Relaxed structures: In0.5Al0.0625Ga0.4375As/Al0.3125Ga0.6875As0.75Sb0.25 on InP(001)

Each layer is strained to the substrate's lattice, and an alloy is one quasirandom cell.

A superlattice of the two layers (Al10As42Ga24In14Sb6), relaxed in r2SCAN:
96
Lattice="8.3226 0 0 0 8.3226 0 0 0 34.5567" pbc="T T T"
Ga 4.14 4.172 0.62
In 0.016 4.086 0.749
In 4.112 8.314 0.686
In 0.057 0.069 0.785
As 6.1 4.139 2.095
As 6.219 0.024 2.22
As 2.218 4.228 2.179
As 2.115 8.246 2.361
In 6.167 2.122 3.747
Ga 2.13 6.187 3.691
In 6.207 6.204 3.694
In 2.147 2.13 3.759
As 0.112 6.131 5.097
As 8.318 2.194 5.226
As 4.06 6.235 5.222
As 4.159 2.08 5.397
Ga 0.039 4.201 6.611
Ga 4.134 4.204 6.644
In 0.035 8.288 6.614
Ga 4.122 8.275 6.654
As 6.252 4.278 7.925
As 2.083 4.172 8.033
As 6.14 8.216 8.035
As 2.18 0.003 8.143
Ga 2.122 2.125 9.448
In 6.208 2.125 9.431
Ga 2.115 6.212 9.438
Al 6.21 6.207 9.421
As 8.318 6.238 10.698
As 0.108 2.085 10.824
As 4.166 6.13 10.831
As 4.058 2.199 10.953
In 0.037 4.209 12.333
In 0.034 8.276 12.32
In 4.138 8.286 12.337
Ga 4.116 4.21 12.374
As 6.153 4.174 13.749
As 6.255 8.322 13.846
As 2.161 4.286 13.877
As 2.078 8.199 13.923
In 2.078 2.083 15.31
In 6.24 2.118 15.354
Ga 2.097 6.242 15.38
In 6.231 6.215 15.376
As 0.109 6.235 16.84
As 0.02 2.09 16.913
As 4.137 2.077 16.884
As 4.058 6.246 16.859
Ga 4.134 0.009 18.219
Ga 0.111 4.182 18.227
Ga 4.053 4.154 18.196
Al 0.027 8.309 18.228
As 2.093 0.015 19.611
As 6.227 0.003 19.56
Sb 6.226 4.165 19.645
As 2.102 4.14 19.687
Al 2.093 2.037 21.042
Al 2.181 6.274 20.96
Ga 6.139 6.372 21.03
Al 6.232 1.943 21.082
As 0.008 1.986 22.415
As 4.155 2.025 22.433
Sb 0.005 6.284 22.438
As 4.144 6.297 22.449
Ga 4.165 4.156 23.733
Al 8.312 4.024 23.767
Ga 4.15 0.008 23.908
Ga 0.008 0.068 23.978
As 2.091 0.022 25.307
As 6.23 0.019 25.318
Sb 2.088 4.148 25.309
Sb 6.228 4.149 25.321
Ga 2.078 6.36 26.743
Ga 2.091 1.971 26.772
Ga 6.229 1.985 26.791
Ga 6.246 6.346 26.772
As 0.013 2.023 28.143
As 4.146 2.021 28.12
As 0.018 6.306 28.141
As 4.146 6.3 28.119
Ga 4.084 4.145 29.382
Ga 0.086 4.165 29.42
Ga 4.157 0.017 29.543
Al 0.005 0.003 29.593
As 2.105 4.141 30.84
As 2.113 0.017 30.928
As 6.207 0.027 30.937
Sb 6.226 4.139 30.866
Al 2.191 6.219 32.195
Al 2.101 2.098 32.287
Ga 6.121 6.314 32.298
Al 6.221 2.001 32.419
Sb 0.014 6.254 33.644
As 0.04 2.062 33.66
As 4.118 2.156 33.736
As 4.125 6.17 33.712
